Relaxed surfaces of CuNb4Se8 (P63/mmc)

Miller indices refer to the conventional cell with roughly a = 6.9 Å, c = 12.8 Å. A slab's termination, or an adsorbate's site, needn't be the most stable one. Unless it was free, the lattice is the bulk crystal's, which may come from another functional.

A (0001) slab (4 Cu, 16 Nb and 32 Se atoms), relaxed in r2SCAN+rVV10:
52
Lattice="6.9599 0 0 0 12.0548 0 0 0 27.4161" pbc="T T F"
Cu 0 0.012 7.866
Se 3.48 2.023 8.794
Se 0 8.022 8.821
Se 0 2.099 8.896
Se 1.741 5.03 8.939
Se 5.219 5.03 8.939
Se 3.48 8.02 8.944
Se 1.799 11.011 8.905
Se 5.161 11.011 8.905
Nb 0 0.011 10.58
Nb 3.48 0.136 10.557
Nb 1.853 2.971 10.556
Nb 5.107 2.971 10.556
Nb 3.48 6.017 10.583
Nb 0 6.122 10.571
Nb 1.651 8.968 10.57
Nb 5.309 8.968 10.57
Se 0 2.06 12.166
Se 1.705 4.998 12.207
Se 5.255 4.998 12.207
Se 3.48 8.071 12.209
Se 1.778 11.031 12.169
Se 5.182 11.031 12.169
Se 3.48 2.014 12.294
Se 0 8.031 12.298
Cu 0 0.009 13.692
Cu 3.48 6.018 13.724
Se 0 4.013 15.122
Se 3.48 10.051 15.118
Se 1.775 1.029 15.209
Se 5.185 1.029 15.209
Se 3.48 3.968 15.25
Se 1.702 7.051 15.247
Se 5.258 7.051 15.247
Se 0 10.011 15.207
Nb 0 0.011 16.834
Nb 3.48 6.017 16.836
Nb 1.829 9.114 16.846
Nb 5.131 9.114 16.846
Nb 3.48 11.961 16.846
Nb 1.627 3.056 16.86
Nb 5.333 3.056 16.86
Nb 0 5.891 16.859
Se 1.739 0.998 18.477
Se 5.221 0.998 18.477
Se 3.48 3.928 18.52
Se 1.681 7.072 18.512
Se 5.279 7.072 18.512
Se 0 10.062 18.472
Se 0 4.005 18.622
Se 3.48 10.061 18.595
Cu 3.48 6.015 19.551

A (0001) slab (2 Cu, 8 Nb and 16 Se atoms), relaxed in r2SCAN+rVV10 with the first 13 atoms held:
26
Lattice="6.9599 0 0 -3.4799 6.0274 0 0 0 26.0068" pbc="T T F"
Nb 0 0 10.549
Nb 3.48 0.122 10.549
Nb 1.845 2.953 10.549
Nb 5.115 2.953 10.549
Se 0 2.044 12.177
Se -1.71 5.005 12.177
Se 1.71 5.005 12.177
Se 3.48 2.009 12.299
Cu 0 0 13.708
Se 0 4.018 15.117
Se 1.77 1.022 15.239
Se 5.19 1.022 15.239
Se 3.48 3.983 15.239
Cu 0 0 7.84
Se 3.48 2.009 8.79
Se 0 2.079 8.884
Se -1.68 4.988 8.884
Se 1.68 4.988 8.884
Nb 0 0 16.876
Nb -1.648 3.067 16.863
Nb 1.648 3.067 16.863
Nb 0 5.921 16.863
Se 1.75 1.01 18.492
Se 5.21 1.01 18.492
Se 3.48 4.007 18.492
Se 0 4.018 18.608
